Relaxed structures: P21/m HfS3(001) on I-42m Zr3GeO8(001)

4 cells of HfS3(001) on 3 of Zr3GeO8(001), with [010] along [110]; the film is strained by +4.3% and −1.4% in the plane and +0.0% along its normal. The learned potential PET-MAD placed the film on the substrate, for up to three pairs of terminations. DFT then relaxed up to 6 Å on each side of the interface, with the rest of the substrate held and the rest of the film rigid, and the same atoms of each slab alone.

The interface (12 Ge, 24 Hf, 96 O, 72 S and 36 Zr atoms), relaxed in r2SCAN+rVV10:
240
Lattice="5.0088 5.0088 0 -10.0177 5.0088 0 0 0 60.48" pbc="T T F"
O 1.334 1.342 7.102
O -6.355 3.671 7.101
O -1.346 3.671 7.101
O 3.663 3.671 7.101
O -3.675 6.351 7.102
O 1.334 6.351 7.102
Ge -2.51 2.505 7.807
Ge 2.499 2.505 7.807
Ge -2.51 7.514 7.807
Zr -5.015 5.011 8.038
Zr -0.006 5.011 8.038
Zr 5.003 5.011 8.038
O -1.429 1.425 8.769
O -3.591 3.585 8.77
O 1.418 3.585 8.77
O -6.438 6.434 8.769
O -1.429 6.434 8.769
O -3.591 8.594 8.77
O 0.961 0.966 9.704
O -5.98 4.044 9.703
O -0.971 4.044 9.703
O 4.038 4.044 9.703
O -4.048 5.975 9.704
O 0.961 5.975 9.704
Zr -5.01 2.507 10.594
Zr -0.002 2.507 10.594
Zr -7.517 5.012 10.594
Zr -2.508 5.012 10.594
Zr 2.501 5.012 10.594
Zr -5.01 7.516 10.594
O -1.531 1.532 11.524
O -3.479 3.48 11.523
O 1.53 3.48 11.523
O -6.539 6.541 11.524
O -1.531 6.541 11.524
O -3.479 8.489 11.523
O 1.069 1.069 12.286
O -6.078 3.94 12.286
O -1.069 3.94 12.286
O 3.94 3.94 12.286
O -3.94 6.078 12.286
O 1.069 6.078 12.286
Ge 0 0 13.223
Zr -2.504 2.504 13.223
Zr 2.504 2.504 13.223
Ge -5.009 5.009 13.223
Ge 0 5.009 13.223
Zr -2.504 7.513 13.223
O -1.069 1.069 14.16
O -3.94 3.94 14.16
O 1.069 3.94 14.16
O -6.078 6.078 14.16
O -1.069 6.078 14.16
O -3.94 8.949 14.16
O 1.519 1.519 14.885
O -6.528 3.49 14.885
O -1.519 3.49 14.885
O 3.49 3.49 14.885
O -3.49 6.528 14.885
O 1.519 6.528 14.885
Zr -5.009 2.504 15.837
Zr 0 2.504 15.837
Zr -7.513 5.009 15.837
Zr -2.504 5.009 15.837
Zr 2.504 5.009 15.837
Zr -5.009 7.513 15.837
O -0.986 0.986 16.788
O -4.023 4.023 16.788
O 0.985 4.023 16.788
O -5.994 5.994 16.788
O -0.986 5.994 16.788
O -4.023 9.032 16.788
O 1.435 1.435 17.513
O -6.444 3.573 17.513
O -1.435 3.573 17.513
O 3.573 3.573 17.513
O -3.573 6.444 17.513
O 1.435 6.444 17.513
Zr 0 0 18.45
Ge -2.504 2.504 18.45
Ge 2.504 2.504 18.45
Zr -5.009 5.009 18.45
Zr 0 5.009 18.45
Ge -2.504 7.513 18.45
O -1.435 1.435 19.387
O -3.573 3.573 19.387
O 1.435 3.573 19.387
O -6.444 6.444 19.387
O -1.435 6.444 19.387
O -3.573 8.582 19.387
O 0.986 0.985 20.112
O -5.994 4.023 20.112
O -0.986 4.023 20.112
O 4.023 4.023 20.112
O -4.023 5.994 20.112
O 0.985 5.994 20.112
Zr -5.009 2.504 21.064
Zr 0 2.504 21.064
Zr -7.513 5.009 21.064
Zr -2.504 5.009 21.064
Zr 2.504 5.009 21.064
Zr -5.009 7.513 21.064
O -1.517 1.52 22.01
O -3.487 3.484 22.008
O 1.521 3.488 22.01
O -6.532 6.529 22.009
O -1.522 6.53 22.007
O -3.485 8.495 22.007
O 1.074 1.08 22.76
O -6.084 3.927 22.76
O -1.084 3.937 22.753
O -3.935 6.088 22.754
O 1.087 6.076 22.754
O -6.081 8.935 22.753
Zr -2.5 2.498 23.69
Zr 2.502 2.509 23.691
Ge -5.009 5.008 23.665
Ge 0.003 5.004 23.662
Ge 5.008 5.007 23.667
Zr -2.505 7.509 23.687
O -1.085 1.06 24.579
O -3.925 3.939 24.571
O 1.052 3.912 24.576
O -6.094 6.075 24.576
O -1.053 6.103 24.564
O -3.921 8.95 24.572
O 1.509 1.524 25.419
O -6.526 3.483 25.42
O -1.504 3.503 25.405
O 3.512 3.519 25.399
O -3.514 6.499 25.401
O 1.515 6.503 25.408
Zr 0.082 2.622 26.315
Zr -2.608 4.923 26.287
Zr -7.526 5.004 26.287
Zr 2.623 5.093 26.314
Zr -0.07 7.397 26.287
Zr -5.019 7.505 26.281
O -3.927 3.76 27.229
O -1.21 6.048 27.222
O -6.173 6.162 27.226
O -3.887 8.874 27.222
O -1.072 1.252 27.257
O 1.251 3.94 27.254
S 1.186 1.319 29.728
S -1.166 3.647 29.729
S 3.683 3.814 29.724
S 1.345 6.162 29.729
S -5.152 2.605 29.844
S -7.37 4.849 29.837
S -2.64 5.114 29.841
S -4.86 7.357 29.84
Hf -3.126 3.1 31.346
Hf -0.614 5.597 31.344
Hf -6.88 6.867 31.343
Hf -4.383 9.378 31.341
S -1.246 1.227 32.173
S 1.26 3.731 32.173
S -5.003 4.984 32.197
S -2.498 7.488 32.197
S -1.867 4.35 33.2
S -8.137 5.617 33.198
S 0.636 6.853 33.2
S -5.632 8.123 33.198
Hf 0.006 2.478 34.039
Hf -6.255 3.73 34.039
Hf 2.511 4.982 34.039
Hf -3.751 6.235 34.039
S -0.513 0.488 35.602
S -1.977 1.97 35.604
S 1.992 2.993 35.602
S -4.269 4.245 35.602
S 0.527 4.475 35.604
S -5.734 5.727 35.604
S -1.765 6.749 35.602
S -3.229 8.231 35.604
S 0.279 2.211 38.689
S -5.982 3.463 38.689
S -2.012 4.485 38.672
S 2.784 4.715 38.689
S -8.273 5.737 38.672
S -3.477 5.967 38.689
S 0.493 6.989 38.672
S -5.768 8.242 38.672
Hf -0.236 0.213 40.246
Hf 2.268 2.717 40.246
Hf -3.993 3.97 40.246
Hf -1.488 6.474 40.246
S -2.114 2.094 41.097
S 0.391 4.598 41.097
S -5.87 5.851 41.097
S -3.366 8.355 41.097
S 1.017 1.465 42.101
S -5.244 2.717 42.101
S 3.522 3.97 42.101
S -2.739 5.222 42.101
Hf -0.863 3.347 42.954
Hf -7.124 4.599 42.954
Hf 1.642 5.851 42.954
Hf -4.619 7.104 42.954
S -1.381 1.357 44.517
S -2.846 2.839 44.519
S 1.123 3.862 44.517
S -5.138 5.114 44.517
S -0.342 5.343 44.519
S -6.603 6.596 44.519
S -2.634 7.618 44.517
S -4.098 9.1 44.519
S 0.876 1.597 47.587
S -5.385 2.849 47.587
S -0.589 3.079 47.604
S 3.381 4.101 47.587
S -6.851 4.332 47.604
S -2.881 5.354 47.587
S 1.915 5.584 47.604
S -4.346 6.836 47.604
Hf -1.105 1.082 49.161
Hf 1.399 3.586 49.161
Hf -4.862 4.838 49.161
Hf -2.357 7.343 49.161
S -2.983 2.959 50.003
S -0.478 5.464 50.003
S -6.739 6.716 50.003
S -4.235 9.22 50.003
S 0.148 2.333 51.009
S -6.113 3.585 51.009
S 2.652 4.838 51.009
S -3.609 6.09 51.009
Hf -1.734 4.215 51.855
Hf -7.995 5.467 51.855
Hf 0.771 6.72 51.855
Hf -5.49 7.972 51.855
S -2.251 2.228 53.425
S -3.723 3.702 53.419
S 0.253 4.733 53.425
S -6.008 5.985 53.425
S -1.219 6.206 53.419
S -7.48 7.458 53.419
S -3.503 8.489 53.425
S -4.975 9.963 53.419

The strained slab of P21/m HfS3(001) alone (24 Hf and 72 S atoms), relaxed in r2SCAN+rVV10:
96
Lattice="5.0088 5.0088 0 -10.0177 5.0088 0 0 0 38.4" pbc="T T F"
S 1.146 1.332 7.38
S -5.115 2.584 7.382
S -1.137 3.618 7.375
S 3.65 3.837 7.38
S -7.399 4.87 7.373
S -2.609 5.089 7.382
S 1.366 6.122 7.375
S -4.895 7.375 7.374
Hf -3.124 3.098 8.945
Hf -0.62 5.603 8.946
Hf -6.881 6.855 8.945
Hf -4.377 9.359 8.945
S -1.244 1.218 9.791
S 1.261 3.723 9.792
S -5.001 4.975 9.791
S -2.496 7.479 9.792
S -1.869 4.349 10.796
S -8.131 5.601 10.796
S 0.635 6.854 10.796
S -5.626 8.105 10.795
Hf 0.006 2.471 11.641
Hf -6.255 3.723 11.641
Hf 2.511 4.976 11.641
Hf -3.751 6.228 11.641
S -0.513 0.482 13.204
S -1.977 1.963 13.206
S 1.992 2.986 13.204
S -4.269 4.238 13.204
S 0.527 4.468 13.206
S -5.734 5.72 13.206
S -1.765 6.743 13.204
S -3.229 8.225 13.206
S 0.279 2.204 16.291
S -5.982 3.456 16.291
S -2.012 4.478 16.273
S 2.784 4.708 16.291
S -8.273 5.73 16.273
S -3.477 5.96 16.291
S 0.493 6.983 16.273
S -5.768 8.235 16.273
Hf -0.236 0.206 17.847
Hf 2.268 2.711 17.847
Hf -3.993 3.963 17.847
Hf -1.488 6.467 17.847
S -2.114 2.087 18.698
S 0.391 4.592 18.698
S -5.87 5.844 18.698
S -3.366 8.348 18.698
S 1.017 1.459 19.703
S -5.244 2.711 19.703
S 3.522 3.963 19.703
S -2.739 5.215 19.703
Hf -0.863 3.34 20.555
Hf -7.124 4.592 20.555
Hf 1.642 5.845 20.555
Hf -4.619 7.097 20.555
S -1.381 1.351 22.119
S -2.846 2.832 22.121
S 1.123 3.855 22.119
S -5.138 5.107 22.119
S -0.342 5.337 22.121
S -6.603 6.589 22.121
S -2.634 7.612 22.119
S -4.098 9.093 22.121
S 0.876 1.59 25.188
S -5.385 2.843 25.188
S -0.589 3.073 25.206
S 3.381 4.095 25.188
S -6.851 4.325 25.206
S -2.881 5.347 25.188
S 1.915 5.577 25.206
S -4.346 6.829 25.206
Hf -1.105 1.075 26.762
Hf 1.4 3.579 26.762
Hf -4.862 4.832 26.762
Hf -2.357 7.336 26.762
S -2.983 2.953 27.605
S -0.478 5.457 27.605
S -6.739 6.709 27.605
S -4.235 9.214 27.605
S 0.148 2.326 28.611
S -6.113 3.579 28.611
S 2.652 4.831 28.611
S -3.609 6.083 28.611
Hf -1.734 4.208 29.457
Hf -7.995 5.461 29.457
Hf 0.771 6.713 29.457
Hf -5.49 7.965 29.457
S -2.251 2.222 31.027
S -3.723 3.695 31.021
S 0.253 4.726 31.027
S -6.008 5.978 31.027
S -1.219 6.199 31.021
S -7.48 7.452 31.021
S -3.503 8.483 31.027
S -4.975 9.956 31.021

The interface (12 Ge, 24 Hf, 96 O, 72 S and 36 Zr atoms), relaxed in r2SCAN+rVV10:
240
Lattice="5.0088 5.0088 0 -10.0177 5.0088 0 0 0 60.48" pbc="T T F"
O 1.163 1.177 7.142
O -6.179 3.853 7.143
O -1.17 3.853 7.143
O 3.839 3.853 7.143
O -3.845 6.186 7.142
O 1.163 6.186 7.142
Zr -5.014 2.514 8.1
Zr -0.005 2.514 8.1
Zr -7.52 5.018 8.099
Zr -2.511 5.018 8.099
Zr 2.498 5.018 8.099
Zr -5.014 7.523 8.1
O -1.504 1.508 8.992
O -3.507 3.511 8.99
O 1.502 3.511 8.99
O -6.513 6.516 8.992
O -1.504 6.516 8.992
O -3.507 8.52 8.99
O 1.074 1.077 9.818
O -6.082 3.934 9.817
O -1.073 3.934 9.817
O -3.935 6.085 9.818
O 1.074 6.085 9.818
O -6.082 8.943 9.817
Ge 0 0 10.728
Zr -2.505 2.506 10.704
Zr 2.503 2.506 10.704
Ge -5.009 5.009 10.728
Ge 0 5.009 10.728
Zr -2.505 7.514 10.704
O -1.079 1.078 11.64
O -3.929 3.932 11.641
O 1.079 3.932 11.641
O -6.087 6.087 11.64
O -1.079 6.087 11.64
O -3.929 8.941 11.641
O 1.519 1.519 12.384
O -6.528 3.49 12.384
O -1.519 3.49 12.384
O 3.49 3.49 12.384
O -3.49 6.528 12.384
O 1.519 6.528 12.384
Zr -5.009 2.504 13.335
Zr 0 2.504 13.335
Zr -7.513 5.009 13.335
Zr -2.504 5.009 13.335
Zr 2.504 5.009 13.335
Zr -5.009 7.513 13.335
O -0.986 0.986 14.287
O -4.023 4.023 14.287
O 0.985 4.023 14.287
O -5.994 5.994 14.287
O -0.986 5.994 14.287
O -4.023 9.032 14.287
O 1.435 1.435 15.012
O -6.444 3.573 15.012
O -1.435 3.573 15.012
O 3.573 3.573 15.012
O -3.573 6.444 15.012
O 1.435 6.444 15.012
Zr 0 0 15.949
Ge -2.504 2.504 15.949
Ge 2.504 2.504 15.949
Zr -5.009 5.009 15.949
Zr 0 5.009 15.949
Ge -2.504 7.513 15.949
O -1.435 1.435 16.886
O -3.573 3.573 16.886
O 1.435 3.573 16.886
O -6.444 6.444 16.886
O -1.435 6.444 16.886
O -3.573 8.582 16.886
O 0.986 0.985 17.611
O -5.994 4.023 17.611
O -0.986 4.023 17.611
O 4.023 4.023 17.611
O -4.023 5.994 17.611
O 0.985 5.994 17.611
Zr -5.009 2.504 18.562
Zr 0 2.504 18.562
Zr -7.513 5.009 18.562
Zr -2.504 5.009 18.562
Zr 2.504 5.009 18.562
Zr -5.009 7.513 18.562
O -1.519 1.519 19.514
O -3.49 3.49 19.514
O 1.519 3.49 19.514
O -6.528 6.528 19.514
O -1.519 6.528 19.514
O -3.49 8.499 19.514
O 1.069 1.069 20.239
O -6.078 3.94 20.239
O -1.069 3.94 20.239
O 3.94 3.94 20.239
O -3.94 6.078 20.239
O 1.069 6.078 20.239
Ge 0 0 21.176
Zr -2.504 2.504 21.176
Zr 2.504 2.504 21.176
Ge -5.009 5.009 21.176
Ge 0 5.009 21.176
Zr -2.504 7.513 21.176
O -1.074 1.071 22.089
O -3.937 3.937 22.093
O 1.072 3.937 22.093
O -6.081 6.079 22.094
O -1.072 6.079 22.094
O -3.936 8.944 22.088
O 1.524 1.532 22.871
O -6.536 3.487 22.874
O -1.529 3.489 22.874
O 3.481 3.487 22.872
O -3.484 6.54 22.873
O 1.523 6.542 22.872
Zr -4.994 2.524 23.803
Zr 0.016 2.529 23.797
Zr -7.507 5.011 23.796
Zr -2.503 5.01 23.802
Zr 2.502 5.009 23.795
Zr -4.995 7.529 23.798
O -1.007 1.024 24.68
O -4.092 4.111 24.682
O 0.914 4.114 24.679
O -6.014 6.032 24.693
O -1.008 6.035 24.695
O -4.094 9.121 24.668
O 1.365 1.509 25.611
O -6.494 3.664 25.617
O -1.487 3.665 25.617
O 3.522 3.663 25.61
O -3.645 6.515 25.618
O 1.362 6.517 25.618
Zr -0.05 0.071 26.342
Zr -5.053 5.074 26.373
Zr -0.056 5.086 26.373
Ge -2.56 2.58 26.576
Ge 2.451 2.578 26.568
Ge -2.555 7.584 26.576
O -1.392 1.414 27.258
O -3.718 3.741 27.282
O 1.291 3.74 27.273
O -6.407 6.429 27.271
O -1.397 6.428 27.282
O -3.723 8.755 27.259
S -6.241 3.798 29.629
S -1.337 3.902 29.629
S -3.763 6.276 29.63
S 1.14 6.381 29.631
S 0.107 2.426 29.843
S 2.616 4.936 29.843
S -7.718 5.242 29.844
S -5.208 7.751 29.844
Hf -1.937 1.971 31.302
Hf 0.58 4.463 31.31
Hf -5.681 5.715 31.31
Hf -3.164 8.207 31.302
S -3.803 3.837 32.123
S -1.297 6.34 32.123
S -0.046 0.08 32.167
S 2.459 2.584 32.17
S -0.684 3.219 33.16
S -6.924 4.45 33.161
S 1.825 5.727 33.16
S -4.416 6.959 33.161
Hf 1.206 1.331 34.001
Hf -5.055 2.583 34.001
Hf 3.711 3.835 34.001
Hf -2.551 5.088 34.001
S -0.777 0.823 35.566
S -3.069 3.098 35.565
S 1.727 3.328 35.566
S -4.534 4.58 35.566
S -0.565 5.602 35.565
S -6.826 6.855 35.565
S -2.029 7.084 35.566
S -4.321 9.359 35.565
S -0.812 3.338 38.634
S -7.073 4.59 38.634
S 1.693 5.842 38.634
S -4.568 7.095 38.634
S -2.277 4.82 38.652
S -8.538 6.072 38.652
S 0.227 7.325 38.652
S -6.034 8.577 38.652
Hf -2.793 2.823 40.208
Hf -0.288 5.327 40.208
Hf -6.549 6.579 40.208
Hf -4.045 9.084 40.208
S -0.914 0.947 41.059
S 1.591 3.451 41.059
S -4.67 4.704 41.059
S -2.166 7.208 41.059
S -1.539 4.075 42.064
S -7.8 5.327 42.064
S 0.965 6.579 42.064
S -5.296 7.832 42.064
Hf 0.337 2.2 42.916
Hf -5.924 3.452 42.916
Hf 2.842 4.704 42.916
Hf -3.419 5.956 42.916
S -0.181 0.21 44.48
S -1.646 1.692 44.482
S 2.323 2.715 44.48
S -3.938 3.967 44.48
S 0.859 4.197 44.482
S -5.403 5.449 44.482
S -1.434 6.471 44.48
S -2.898 7.953 44.482
S -1.681 4.207 47.549
S -7.942 5.459 47.549
S 0.824 6.711 47.549
S -5.437 7.963 47.549
S 0.611 1.932 47.567
S -5.65 3.185 47.567
S 3.115 4.437 47.567
S -3.146 5.689 47.567
Hf -3.662 3.692 49.123
Hf -1.157 6.196 49.123
Hf -7.418 7.448 49.123
Hf -4.914 9.953 49.123
S -1.783 1.812 49.966
S 0.722 4.317 49.966
S -5.539 5.569 49.966
S -3.035 8.074 49.966
S -2.409 4.943 50.972
S -8.67 6.195 50.972
S 0.096 7.447 50.972
S -6.165 8.7 50.972
Hf -0.534 3.068 51.818
Hf -6.795 4.32 51.818
Hf 1.971 5.573 51.818
Hf -4.29 6.825 51.818
S -1.051 1.081 53.388
S -2.523 2.555 53.382
S 1.453 3.586 53.388
S -4.808 4.838 53.388
S -0.019 5.059 53.382
S -6.28 6.311 53.382
S -2.303 7.343 53.388
S -3.775 8.816 53.382
